Relaxed crystal structures

Nb7Co6 (R-3m), relaxed in PBE:
{"group": "R-3m", "cell": {"a": 4.976, "c": 26.094}, "sites": [["Nb", "3a", 0, 0, 0], ["Co", "18h", 0.8373, 0.1627, 0.2549], ["Nb", "6c", 0, 0, 0.1661], ["Nb", "6c", 0, 0, 0.3467], ["Nb", "6c", 0, 0, 0.4501]]}

Ti3Nb4Co6 (R-3m), relaxed in PBE:
{"group": "R-3m", "cell": {"a": 4.966, "c": 25.389}, "sites": [["Ti", "3a", 0, 0, 0], ["Co", "18h", 0.8363, 0.1637, 0.2575], ["Nb", "6c", 0, 0, 0.1669], ["Ti", "6c", 0, 0, 0.3442], ["Nb", "6c", 0, 0, 0.4491]]}

Ti3NbCo2 (Fmm2), relaxed in PBE:
{"group": "Fmm2", "cell": {"a": 5.062, "b": 8.545, "c": 8.299}, "sites": [["Nb", "4a", 0, 0, 0.164], ["Ti", "4a", 0, 0, 0.8355], ["Ti", "8c", 0, 0.3348, 0.0008], ["Co", "8b", 0.25, 0.25, 0.2529]]}

Ti5NbCo2 (P-4m2), relaxed in PBE:
{"group": "P-4m2", "cell": {"a": 4.948, "c": 4.937}, "sites": [["Nb", "1a", 0, 0, 0], ["Ti", "1d", 0, 0, 0.5], ["Ti", "4k", 0.2499, 0.5, 0.2516], ["Co", "2g", 0, 0.5, 0.7549]]}

Ti2Co (I4/mcm), no spin, relaxed in PBE:
{"group": "I4/mcm", "cell": {"a": 5.88, "c": 5.181}, "sites": [["Ti", "8h", 0.1732, 0.6732, 0], ["Co", "4a", 0, 0, 0.25]]}

TiNbCo (Fmmm), relaxed in PBE:
{"group": "Fmmm", "cell": {"a": 5.035, "b": 8.718, "c": 8.289}, "sites": [["Nb", "8i", 0, 0, 0.1619], ["Ti", "8h", 0, 0.3372, 0], ["Co", "8f", 0.25, 0.25, 0.25]]}

Zr3NbCo2 (Fmm2), relaxed in PBE:
{"group": "Fmm2", "cell": {"a": 5.32, "b": 8.897, "c": 8.881}, "sites": [["Nb", "4a", 0, 0, 0.172], ["Zr", "4a", 0, 0, 0.8413], ["Zr", "8c", 0, 0.333, 0.003], ["Co", "8b", 0.25, 0.25, 0.2508]]}
